Relaxed structures: Pm-3m MgPd(110) on R-3c NdAlO3(10-14)

3 cells of MgPd(110) on 1 of NdAlO3(10-14), with [1-11] along [1-210]; the film is strained by −2.3% and −2.7% in the plane and +2.1% along its normal. The learned potential PET-MAD placed the film on the substrate, for up to three pairs of terminations. DFT then relaxed up to 6 Å on each side of the interface, with the rest of the substrate held and the rest of the film rigid, and the same atoms of each slab alone.

The interface (14 Al, 18 Mg, 14 Nd, 42 O and 18 Pd atoms), relaxed in r2SCAN+rVV10:
106
Lattice="5.3164 0 0 0 7.4902 0 0 0 44.8" pbc="T T F"
O 1.67 3.624 6.73
O 3.642 7.37 6.731
O 0.041 1.733 7.698
Nd 2.65 1.732 7.692
Nd 2.665 5.48 7.692
O 5.276 5.481 7.697
Al 0.21 3.614 7.828
Al 5.105 7.358 7.829
O 3.891 3.571 8.858
O 1.423 7.316 8.863
O 1.191 3.666 9.338
O 4.122 7.412 9.34
O 2.555 1.747 10.435
Al 2.665 3.62 10.438
O 2.762 5.492 10.436
Al 2.65 7.365 10.44
Nd 0.009 1.739 10.451
Nd 5.306 5.484 10.451
O 4.111 3.519 11.649
O 1.205 7.264 11.651
O 1.453 3.739 11.93
O 3.863 7.484 11.93
O 0.251 1.759 13.126
Nd 2.658 1.759 13.126
Al 0 3.631 13.126
Nd 2.658 5.504 13.126
O 5.066 5.504 13.126
Al 0 7.376 13.126
O 3.862 3.468 14.321
O 1.454 7.213 14.321
O 4.113 0.079 14.569
O 1.204 3.824 14.569
Nd 0 1.787 15.764
O 2.408 1.787 15.764
Al 2.658 3.66 15.764
Nd 0 5.532 15.764
O 2.909 5.532 15.764
Al 2.658 7.405 15.764
O 4.113 3.496 16.959
O 1.204 7.241 16.959
O 3.862 0.107 17.207
O 1.454 3.852 17.207
O 0.251 1.816 18.402
Nd 2.658 1.816 18.402
Al 0 3.688 18.402
Nd 2.658 5.561 18.402
O 5.066 5.561 18.402
Al 0 7.433 18.402
O 3.825 3.526 19.559
O 1.498 7.34 19.552
O 4.149 0.115 19.906
O 1.167 3.806 19.907
O 2.826 5.583 20.933
Nd 0.018 1.867 21.021
Nd 5.293 5.6 21.012
Al 2.675 3.744 21.068
Al 2.65 7.422 21.066
O 2.523 1.839 21.151
O 4.209 3.745 22.119
O 1.136 7.298 22.132
O 1.527 3.882 22.662
O 3.809 7.418 22.671
O 0.084 1.853 23.481
Al 5.226 3.701 23.64
Al 0.116 7.485 23.638
Nd 2.646 1.859 23.664
Nd 2.678 5.608 23.899
O 5.274 5.6 23.964
O 1.566 0.059 24.715
O 3.768 3.606 24.699
Mg 0.007 5.596 26.184
Mg 1.672 0.59 26.596
Mg 3.667 3.103 26.588
Pd 4.315 0.5 26.831
Pd 1.024 3.199 26.818
Pd 2.666 5.59 26.934
Mg 0.01 1.849 28.942
Pd 2.667 1.849 28.923
Pd 4.465 4.361 28.921
Pd 0.867 6.825 28.925
Mg 1.79 4.339 29.037
Mg 3.541 6.844 29.04
Mg 1.773 0.602 31.189
Mg 3.56 3.093 31.189
Mg 0.007 5.592 31.212
Pd 4.437 0.604 31.255
Pd 0.896 3.091 31.255
Pd 2.665 5.592 31.281
Mg 0.007 1.847 33.508
Pd 2.666 1.847 33.508
Mg 1.78 4.344 33.508
Pd 4.438 4.344 33.508
Pd 0.893 6.841 33.508
Mg 3.552 6.841 33.508
Mg 1.778 0.601 35.731
Mg 3.55 3.097 35.731
Mg 0.006 5.594 35.731
Pd 4.437 0.601 35.767
Pd 0.893 3.098 35.767
Pd 2.665 5.595 35.767
Pd 2.661 1.856 37.865
Pd 4.433 4.352 37.865
Pd 0.888 6.849 37.865
Mg 0.002 1.857 38.131
Mg 1.774 4.354 38.131
Mg 3.546 6.851 38.131

The slab of R-3c NdAlO3(10-14) alone (14 Al, 14 Nd and 42 O atoms), relaxed in r2SCAN+rVV10:
70
Lattice="5.3164 0 0 0 7.4902 0 0 0 32" pbc="T T F"
O 1.67 3.624 6.966
O 3.642 7.37 6.968
O 0.041 1.733 7.934
Nd 2.65 1.732 7.928
Nd 2.665 5.48 7.928
O 5.276 5.481 7.933
Al 0.21 3.614 8.065
Al 5.105 7.358 8.066
O 3.891 3.571 9.095
O 1.423 7.316 9.099
O 1.191 3.666 9.575
O 4.122 7.412 9.576
Nd 0.009 1.739 10.687
O 2.555 1.747 10.671
Al 2.665 3.62 10.674
O 2.762 5.492 10.672
Nd 5.306 5.484 10.687
Al 2.65 7.365 10.676
O 4.111 3.519 11.886
O 1.205 7.264 11.887
O 1.453 3.739 12.166
O 3.863 7.484 12.166
O 0.251 1.759 13.362
Nd 2.658 1.759 13.362
Al 0 3.631 13.362
Nd 2.658 5.504 13.362
O 5.066 5.504 13.362
Al 0 7.376 13.362
O 3.862 3.468 14.557
O 1.454 7.213 14.557
O 4.113 0.079 14.806
O 1.204 3.824 14.806
Nd 0 1.787 16
O 2.408 1.787 16
Al 2.658 3.66 16
Nd 0 5.532 16
O 2.909 5.532 16
Al 2.658 7.405 16
O 4.113 3.496 17.195
O 1.204 7.241 17.195
O 3.862 0.107 17.444
O 1.454 3.852 17.444
O 0.251 1.816 18.638
Nd 2.658 1.816 18.638
Al 0 3.688 18.638
Nd 2.658 5.561 18.638
O 5.066 5.561 18.638
Al 0 7.433 18.638
O 3.809 3.561 19.783
O 1.507 7.306 19.783
O 4.154 0.092 20.14
O 1.162 3.837 20.14
O 2.499 1.842 21.311
Nd 0.019 1.854 21.281
Al 2.653 3.713 21.292
O 2.817 5.587 21.311
Nd 5.297 5.6 21.281
Al 2.663 7.458 21.292
O 4.173 3.643 22.333
O 1.143 7.388 22.333
O 3.849 0.054 22.89
O 1.467 3.799 22.89
Al 5.102 3.724 23.874
Al 0.214 7.469 23.874
O 0.079 1.863 23.959
Nd 2.636 1.871 23.97
Nd 2.68 5.616 23.97
O 5.237 5.609 23.958
O 3.63 3.706 24.933
O 1.686 7.451 24.933

The strained slab of Pm-3m MgPd(110) alone (18 Mg and 18 Pd atoms), relaxed in r2SCAN+rVV10:
36
Lattice="5.3164 0 0 0 7.4902 0 0 0 25.6" pbc="T T F"
Mg 1.779 0.595 6.939
Mg 3.552 3.091 6.939
Mg 0.007 5.588 6.938
Pd 4.437 0.594 7.299
Pd 0.894 3.092 7.299
Pd 2.666 5.588 7.299
Pd 2.667 1.842 9.349
Pd 4.439 4.338 9.349
Pd 0.895 6.835 9.349
Mg 0.009 1.841 9.43
Mg 1.781 4.338 9.43
Mg 3.553 6.835 9.43
Mg 1.782 0.592 11.626
Mg 3.554 3.089 11.626
Mg 0.01 5.586 11.626
Pd 4.44 0.592 11.692
Pd 0.896 3.089 11.692
Pd 2.668 5.586 11.692
Mg 0.011 1.839 13.928
Pd 2.669 1.839 13.928
Mg 1.783 4.336 13.928
Pd 4.441 4.336 13.928
Pd 0.897 6.833 13.928
Mg 3.555 6.833 13.928
Mg 1.781 0.592 16.151
Pd 4.441 0.593 16.187
Pd 0.896 3.09 16.187
Mg 3.553 3.089 16.151
Mg 0.009 5.586 16.151
Pd 2.668 5.586 16.187
Pd 2.664 1.847 18.285
Pd 4.436 4.344 18.285
Pd 0.892 6.841 18.285
Mg 0.005 1.849 18.551
Mg 1.778 4.346 18.551
Mg 3.55 6.843 18.551
